Relaxed crystal structures

NaLi2GaP2 (I-42d), relaxed in r2SCAN+rVV10:
{"group": "I-42d", "cell": {"a": 6.108, "c": 11.599}, "sites": [["Ga", "4a", 0, 0, 0], ["Na", "4b", 0, 0, 0.5], ["P", "8d", 0.2038, 0.25, 0.125], ["Li", "8c", 0, 0, 0.2533]]}

NaLi2GaP2 (P-4m2), relaxed in r2SCAN+rVV10:
{"group": "P-4m2", "cell": {"a": 4.01, "c": 12.715}, "sites": [["Li", "1a", 0, 0, 0], ["Li", "1b", 0.5, 0.5, 0], ["Ga", "2e", 0, 0, 0.2326], ["Li", "2f", 0.5, 0.5, 0.231], ["P", "2g", 0, 0.5, 0.1214], ["P", "2g", 0, 0.5, 0.6548], ["Na", "2g", 0, 0.5, 0.4235]]}

NaGaBr2Cl2 (Fmm2), relaxed in r2SCAN+rVV10:
{"group": "Fmm2", "cell": {"a": 9.288, "b": 9.91, "c": 7.5}, "sites": [["Na", "4a", 0, 0, 0], ["Ga", "4a", 0, 0, 0.4948], ["Br", "8c", 0, 0.1921, 0.6731], ["Cl", "8d", 0.1882, 0, 0.3185]]}

Li3GaP2 (P-4m2), relaxed in r2SCAN+rVV10:
{"group": "P-4m2", "cell": {"a": 4.018, "c": 5.894}, "sites": [["Li", "1a", 0, 0, 0], ["Li", "1b", 0.5, 0.5, 0], ["Ga", "1d", 0, 0, 0.5], ["Li", "1c", 0.5, 0.5, 0.5], ["P", "2g", 0, 0.5, 0.2619]]}

NaGaSe2S2 (P1), relaxed in r2SCAN+rVV10:
{"group": "P1", "cell": {"a": 4.764, "b": 5.228, "c": 6.587, "alpha": 70.24, "beta": 100.71, "gamma": 110.94}, "sites": [["Ga", "1a", 0, 0, 0], ["S", "1a", 0.4862, 0.2177, 0.1381], ["S", "1a", 0.6947, 0.9021, 0.2737], ["Se", "1a", 0.8725, 0.376, 0.702], ["Se", "1a", 0.2004, 0.742, 0.8464], ["Na", "1a", 0.2575, 0.3049, 0.4508]]}

NaLi2GaP2 (Pmc21), relaxed in r2SCAN+rVV10:
{"group": "Pmc2_1", "cell": {"a": 4.041, "b": 7.364, "c": 6.708}, "sites": [["Ga", "2b", 0.5, 0.1498, 0], ["P", "2b", 0.5, 0.1488, 0.3655], ["P", "2a", 0, 0.3176, 0.8956], ["Li", "2a", 0, 0.3151, 0.4701], ["Li", "2a", 0, -0.0122, 0.23], ["Na", "2b", 0.5, 0.5089, 0.1741]]}

NaGaBr2Cl2 (Fmm2), relaxed in r2SCAN:
{"group": "Fmm2", "cell": {"a": 9.807, "b": 10.426, "c": 7.357}, "sites": [["Na", "4a", 0, 0, 0], ["Ga", "4a", 0, 0, 0.4924], ["Br", "8c", 0, 0.1808, 0.679], ["Cl", "8d", 0.177, 0, 0.3096]]}

NaGaBr2Cl2 (Cmcm), relaxed in r2SCAN+rVV10:
{"group": "Cmcm", "cell": {"a": 7.443, "b": 11.073, "c": 8.104}, "sites": [["Na", "4a", 0, 0, 0], ["Ga", "4c", 0, 0.3704, 0.25], ["Br", "8f", 0, 0.2634, 0.0056], ["Cl", "8g", 0.2393, 0.4912, 0.25]]}

NaGaBr2Cl2 (Cmcm), relaxed in r2SCAN+rVV10:
{"group": "Cmcm", "cell": {"a": 9.54, "b": 7.252, "c": 10.336}, "sites": [["Na", "4c", 0, 0.5887, 0.25], ["Ga", "4c", 0, 0.0815, 0.25], ["Br", "8f", 0, 0.2707, 0.0675], ["Cl", "8g", 0.1826, 0.8986, 0.25]]}
